Relaxed structures: P-3m1 MgI2(0001) on Imma Zn2SnO4(101) [spinel (111)]

9 cells of MgI2(0001) on 4 of Zn2SnO4(101), with [1-210] along [11-1]; the film is strained by +0.1% and −2.5% in the plane and +0.9% along its normal. The learned potential PET-MAD placed the film on the substrate, for up to three pairs of terminations. DFT then relaxed up to 6 Å on each side of the interface, with the rest of the substrate held and the rest of the film rigid, and the same atoms of each slab alone.

The interface (54 I, 27 Mg, 160 O, 40 Sn and 80 Zn atoms), relaxed in r2SCAN+rVV10:
361
Lattice="-12.2348 0 0 5.8779 -10.7303 0 0 0 57.6" pbc="T T F"
Zn -5.697 -5.704 7.106
Zn -8.636 -0.339 7.106
Zn -6.016 -9.209 7.941
Zn 0.162 -9.072 7.918
Zn -8.955 -3.844 7.941
Zn -2.777 -3.707 7.918
O -4.303 -10.139 7.998
O -1.516 -10.011 7.988
O -5.949 -7.3 8.023
O -7.242 -4.774 7.998
O -4.455 -4.646 7.988
O -8.888 -1.935 8.023
O 1.703 -10.081 8.127
O 0.138 -7.255 8.11
O -1.236 -4.716 8.127
O -2.801 -1.89 8.11
O 4.655 -10.111 8.164
O 3.333 -7.403 8.198
O 1.716 -4.746 8.164
O 0.394 -2.038 8.198
O -2.916 -7.355 8.259
O -5.854 -1.99 8.259
Zn 1.718 -6.517 9.085
Zn -1.221 -1.152 9.085
Sn 3.21 -9.185 9.203
Sn -1.316 -6.448 9.199
Sn 0.271 -3.82 9.203
Sn -4.255 -1.083 9.199
Sn -2.906 -9.1 9.278
Sn -7.479 -6.517 9.296
Sn -5.845 -3.735 9.278
Sn -10.418 -1.151 9.296
Zn -4.329 -6.489 9.445
Zn -7.268 -1.124 9.445
O -5.919 -5.553 10.335
O -8.858 -0.188 10.335
O -7.523 -8.225 10.445
O -1.425 -8.243 10.432
O 1.838 -8.211 10.418
O 0.15 -5.543 10.406
O -10.462 -2.86 10.445
O -4.363 -2.878 10.432
O -1.101 -2.846 10.418
O -2.789 -0.178 10.406
O -4.338 -8.268 10.462
O -8.897 -5.686 10.455
O -2.796 -5.69 10.474
O -7.276 -2.903 10.462
O -11.836 -0.321 10.455
O -5.735 -0.325 10.474
Zn -5.944 -9.223 11.083
Zn 0.27 -9.172 11.052
Zn -8.883 -3.858 11.083
Zn -2.669 -3.807 11.052
Zn -2.838 -7.35 11.736
Zn 3.174 -7.351 11.698
Zn -5.777 -1.985 11.736
Zn 0.235 -1.986 11.698
Zn -6.027 -5.49 12.425
Zn 0.091 -5.49 12.425
Zn -8.966 -0.125 12.425
Zn -2.848 -0.125 12.425
O -5.976 -9.144 13.044
O 0.142 -9.144 13.044
O -2.997 -8.974 13.033
O 3.121 -8.974 13.033
O -7.632 -6.473 13.033
O -4.379 -6.466 13.038
O -1.515 -6.473 13.033
O 1.739 -6.466 13.038
O -8.915 -3.779 13.044
O -2.797 -3.779 13.044
O -5.936 -3.609 13.033
O 0.182 -3.609 13.033
O -10.571 -1.108 13.033
O -7.317 -1.101 13.038
O -4.454 -1.108 13.033
O -1.2 -1.101 13.038
Zn -7.552 -8.21 14.192
Sn -4.493 -8.21 14.192
Zn -1.434 -8.21 14.192
Sn 1.625 -8.21 14.192
Sn -9.021 -5.528 14.192
Sn -2.904 -5.528 14.192
Zn -10.49 -2.845 14.192
Sn -7.432 -2.845 14.192
Zn -4.373 -2.845 14.192
Sn -1.314 -2.845 14.192
Sn -11.96 -0.163 14.192
Sn -5.843 -0.163 14.192
O -4.607 -9.955 15.346
O 1.51 -9.955 15.346
O -3.01 -7.277 15.34
O 3.108 -7.277 15.34
O -7.546 -4.59 15.346
O -1.429 -4.59 15.346
O -5.949 -1.912 15.34
O 0.169 -1.912 15.34
O -1.353 -9.948 15.351
O 4.764 -9.948 15.351
O -5.989 -7.447 15.351
O 0.128 -7.447 15.351
O -4.292 -4.583 15.351
O 1.825 -4.583 15.351
O -8.928 -2.082 15.351
O -2.811 -2.082 15.351
Zn -5.898 -5.566 15.959
Zn 0.219 -5.566 15.959
Zn -8.837 -0.201 15.959
Zn -2.72 -0.201 15.959
Zn -6.088 -9.078 16.654
Zn 0.029 -9.078 16.654
Zn -9.027 -3.712 16.654
Zn -2.91 -3.712 16.654
Zn -3.099 -7.224 17.348
Zn 3.018 -7.224 17.348
Zn -6.038 -1.859 17.348
Zn 0.079 -1.859 17.348
O -6.187 -10.708 17.956
O -0.069 -10.708 17.956
O -7.569 -8.2 17.961
O -4.705 -8.207 17.956
O -1.451 -8.2 17.961
O 1.412 -8.207 17.956
O -5.988 -5.513 17.967
O 0.13 -5.513 17.967
O -9.126 -5.343 17.956
O -3.008 -5.343 17.956
O -10.508 -2.835 17.961
O -7.644 -2.842 17.956
O -4.39 -2.835 17.961
O -1.527 -2.842 17.956
O -8.927 -0.148 17.967
O -2.809 -0.148 17.967
Zn -4.624 -9.945 19.115
Sn -1.566 -9.945 19.115
Zn 1.493 -9.945 19.115
Sn 4.552 -9.945 19.115
Sn -6.094 -7.262 19.115
Sn 0.024 -7.262 19.115
Zn -7.563 -4.58 19.115
Sn -4.505 -4.58 19.115
Zn -1.446 -4.58 19.115
Sn 1.613 -4.58 19.115
Sn -9.033 -1.897 19.115
Sn -2.915 -1.897 19.115
O -3.062 -9.181 20.274
O 3.055 -9.181 20.274
O -6.2 -9.011 20.263
O -0.083 -9.011 20.263
O -7.483 -6.317 20.274
O -4.619 -6.324 20.269
O -1.365 -6.317 20.274
O 1.498 -6.324 20.269
O -6.001 -3.816 20.274
O 0.116 -3.816 20.274
O -9.139 -3.646 20.263
O -3.022 -3.646 20.263
O -10.421 -0.952 20.274
O -7.558 -0.959 20.269
O -4.304 -0.952 20.274
O -1.44 -0.959 20.269
Zn -2.971 -7.3 20.882
Zn 3.147 -7.3 20.882
Zn -5.91 -1.935 20.882
Zn 0.208 -1.935 20.882
Zn -6.1 -5.447 21.577
Zn 0.018 -5.447 21.577
Zn -9.039 -0.081 21.577
Zn -2.921 -0.081 21.577
Zn -6.29 -8.958 22.271
Zn -0.172 -8.958 22.271
Zn -9.229 -3.593 22.271
Zn -3.111 -3.593 22.271
O -4.642 -9.934 22.884
O -1.778 -9.941 22.88
O 1.476 -9.934 22.884
O 4.34 -9.941 22.88
O -3.06 -7.247 22.891
O 3.057 -7.247 22.891
O -6.199 -7.077 22.88
O -0.081 -7.077 22.88
O -7.581 -4.569 22.884
O -4.717 -4.576 22.88
O -1.463 -4.569 22.884
O 1.4 -4.576 22.88
O -5.999 -1.882 22.891
O 0.118 -1.882 22.891
O -9.137 -1.712 22.88
O -3.02 -1.712 22.88
Sn -3.167 -8.996 24.038
Sn 2.951 -8.996 24.038
Sn -7.695 -6.314 24.038
Zn -4.636 -6.314 24.038
Sn -1.577 -6.314 24.038
Zn 1.481 -6.314 24.038
Sn -6.106 -3.631 24.038
Sn 0.012 -3.631 24.038
Sn -10.634 -0.949 24.038
Zn -7.575 -0.949 24.038
Sn -4.516 -0.949 24.038
Zn -1.458 -0.949 24.038
O -7.809 -8.058 25.193
O -4.555 -8.051 25.197
O -1.692 -8.058 25.193
O 1.562 -8.051 25.197
O -9.191 -5.55 25.197
O -3.074 -5.55 25.197
O -6.212 -5.38 25.186
O -0.094 -5.38 25.186
O -10.748 -2.693 25.193
O -7.494 -2.686 25.197
O -4.631 -2.693 25.193
O -1.377 -2.686 25.197
O -12.13 -0.185 25.197
O -6.013 -0.185 25.197
O -9.151 -0.015 25.186
O -3.033 -0.015 25.186
Zn -0.038 -9.032 25.786
Zn -2.977 -3.665 25.79
Zn -6.163 -9.04 25.882
Zn -9.101 -3.674 25.872
Zn -3.224 -7.191 26.491
Zn 3.008 -7.17 26.527
Zn -6.156 -1.826 26.5
Zn 0.063 -1.799 26.53
Zn 2.804 -10.678 27.139
Zn -0.131 -5.307 27.131
Zn -3.401 -10.711 27.169
Zn -6.341 -5.337 27.167
O -1.747 -6.27 27.743
O -0.136 -8.992 27.829
O -3.298 -8.834 27.793
O 2.859 -8.843 27.786
O -7.902 -6.303 27.838
O -4.678 -6.291 27.805
O 1.466 -6.288 27.781
O -3.09 -3.602 27.835
O -6.227 -3.463 27.801
O -0.091 -3.47 27.776
O -10.853 -0.925 27.843
O -7.607 -0.924 27.81
O -4.673 -0.911 27.787
O -1.484 -0.919 27.806
O -6.249 -8.973 27.888
O -9.175 -3.607 27.868
Zn -1.734 -8.04 28.815
Sn 1.397 -8.026 28.891
Sn -3.172 -5.403 28.9
Zn -4.676 -2.678 28.861
Sn -1.548 -2.658 28.904
Sn -6.11 -0.041 28.925
Sn -9.282 -5.35 29.04
Sn -6.355 -10.713 29.066
Sn -4.764 -8.059 29.058
Zn -10.743 -2.656 29.148
Sn -7.703 -2.695 29.058
Zn -7.804 -8.028 29.176
O -3.191 -7.119 29.986
O 2.806 -7.134 30.043
O -6.139 -1.757 30.011
O -0.129 -1.777 30.05
O 4.428 -9.812 30.142
O -0.156 -7.283 30.065
Zn -0.078 -5.385 30.14
O -7.783 -4.441 30.139
O -1.748 -4.406 30.119
O 1.497 -4.442 30.09
O -4.844 -9.798 30.154
O -1.594 -9.791 30.167
O 1.171 -9.747 30.187
O -6.22 -7.248 30.173
Zn -6.179 -5.404 30.25
O -4.519 -4.433 30.174
O -9.169 -1.885 30.153
O -3.077 -1.938 30.169
Zn -9.125 -0.043 30.247
Zn -3.03 -0.022 30.261
Zn -0.325 -8.835 31.211
Zn -3.228 -3.516 31.242
I -4.235 -7.696 33.315
I 3.906 -7.693 33.257
I 1.972 -4.098 33.301
I -0.006 -0.548 33.277
I -6.187 -4.093 33.396
I -4.123 -0.573 33.403
I -8.135 -0.546 33.411
I -0.197 -7.729 33.525
I -2.151 -4.145 33.504
Mg -4.36 -10.082 34.973
Mg 3.897 -10.046 34.958
Mg -6.298 -6.551 34.96
Mg 2.054 -6.425 35.013
Mg -8.275 -2.954 35.033
Mg 0.067 -2.821 35.025
Mg -0.239 -10.162 35.204
Mg -2.377 -6.629 35.196
Mg -4.198 -2.916 35.193
I -0.151 -5.332 36.621
I -6.326 -8.882 36.713
I 1.864 -8.872 36.712
I -2.055 -1.72 36.717
I -2.287 -8.942 36.821
I -8.253 -5.302 36.761
I -4.267 -5.325 36.811
I -6.199 -1.765 36.836
I -10.222 -1.713 36.771
I -4.293 -7.687 40.312
I -0.215 -7.687 40.312
I 3.863 -7.687 40.312
I -6.253 -4.11 40.312
I -2.174 -4.11 40.312
I 1.904 -4.11 40.312
I -8.212 -0.533 40.312
I -4.134 -0.533 40.312
I -0.056 -0.533 40.312
Mg -4.347 -10.068 41.996
Mg -0.269 -10.068 41.996
Mg 3.809 -10.068 41.996
Mg -6.306 -6.492 41.996
Mg -2.228 -6.492 41.996
Mg 1.85 -6.492 41.996
Mg -8.266 -2.915 41.996
Mg -4.187 -2.915 41.996
Mg -0.109 -2.915 41.996
I -6.363 -8.875 43.678
I -2.284 -8.875 43.678
I 1.794 -8.875 43.678
I -8.322 -5.298 43.678
I -4.244 -5.298 43.678
I -0.165 -5.298 43.678
I -10.281 -1.721 43.678
I -6.203 -1.721 43.678
I -2.125 -1.721 43.678
I -4.316 -7.683 47.201
I -0.237 -7.683 47.201
I 3.841 -7.683 47.201
I -6.275 -4.106 47.201
I -2.197 -4.106 47.201
I 1.882 -4.106 47.201
I -8.234 -0.529 47.201
I -4.156 -0.529 47.201
I -0.078 -0.529 47.201
Mg -4.371 -10.066 48.877
Mg -0.293 -10.066 48.877
Mg 3.786 -10.066 48.877
Mg -6.33 -6.489 48.877
Mg -2.252 -6.489 48.877
Mg 1.826 -6.489 48.877
Mg -8.29 -2.912 48.877
Mg -4.211 -2.912 48.877
Mg -0.133 -2.912 48.877
I -6.387 -8.869 50.548
I -2.309 -8.869 50.548
I 1.769 -8.869 50.548
I -8.347 -5.292 50.548
I -4.268 -5.292 50.548
I -0.19 -5.292 50.548
I -10.306 -1.716 50.548
I -6.228 -1.716 50.548
I -2.149 -1.716 50.548

The strained slab of P-3m1 MgI2(0001) alone (54 I and 27 Mg atoms), relaxed in r2SCAN+rVV10:
81
Lattice="-12.2348 0 0 5.8779 -10.7303 0 0 0 30.24" pbc="T T F"
I -4.266 -7.728 6.567
I -0.189 -7.728 6.567
I 3.888 -7.728 6.568
I -6.225 -4.153 6.568
I -2.148 -4.152 6.568
I 1.93 -4.152 6.569
I -8.184 -0.575 6.569
I -4.106 -0.574 6.567
I -0.029 -0.576 6.568
Mg -4.323 -10.108 8.242
Mg -0.244 -10.108 8.243
Mg 3.833 -10.108 8.243
Mg -6.283 -6.533 8.242
Mg -2.205 -6.532 8.242
Mg 1.872 -6.532 8.243
Mg -8.242 -2.955 8.243
Mg -4.163 -2.955 8.242
Mg -0.087 -2.955 8.243
I -6.34 -8.918 9.92
I -2.261 -8.917 9.921
I 1.818 -8.917 9.922
I -8.3 -5.341 9.92
I -4.222 -5.34 9.92
I -0.144 -5.34 9.921
I -10.259 -1.764 9.92
I -6.181 -1.764 9.919
I -2.103 -1.763 9.921
I -4.293 -7.707 13.437
I -0.215 -7.707 13.437
I 3.863 -7.707 13.437
I -6.252 -4.131 13.437
I -2.174 -4.131 13.437
I 1.904 -4.131 13.437
I -8.212 -0.554 13.437
I -4.133 -0.554 13.437
I -0.055 -0.554 13.437
Mg -4.347 -10.089 15.121
Mg -0.269 -10.089 15.121
Mg 3.81 -10.089 15.121
Mg -6.306 -6.512 15.121
Mg -2.228 -6.512 15.121
Mg 1.85 -6.512 15.121
Mg -8.265 -2.935 15.121
Mg -4.187 -2.935 15.121
Mg -0.109 -2.935 15.121
I -6.362 -8.895 16.802
I -2.284 -8.895 16.802
I 1.794 -8.895 16.802
I -8.322 -5.319 16.802
I -4.243 -5.319 16.802
I -0.165 -5.319 16.802
I -10.281 -1.742 16.802
I -6.203 -1.742 16.802
I -2.124 -1.742 16.802
I -4.315 -7.703 20.326
I -0.237 -7.703 20.326
I 3.841 -7.703 20.326
I -6.275 -4.127 20.326
I -2.196 -4.127 20.326
I 1.882 -4.127 20.326
I -8.234 -0.55 20.326
I -4.156 -0.55 20.326
I -0.077 -0.55 20.326
Mg -4.371 -10.086 22.002
Mg -0.292 -10.086 22.002
Mg 3.786 -10.086 22.002
Mg -6.33 -6.509 22.002
Mg -2.252 -6.509 22.002
Mg 1.827 -6.509 22.002
Mg -8.289 -2.933 22.002
Mg -4.211 -2.933 22.002
Mg -0.133 -2.933 22.002
I -6.387 -8.89 23.673
I -2.309 -8.89 23.673
I 1.77 -8.89 23.673
I -8.346 -5.313 23.673
I -4.268 -5.313 23.673
I -0.19 -5.313 23.673
I -10.306 -1.736 23.673
I -6.227 -1.736 23.673
I -2.149 -1.736 23.673
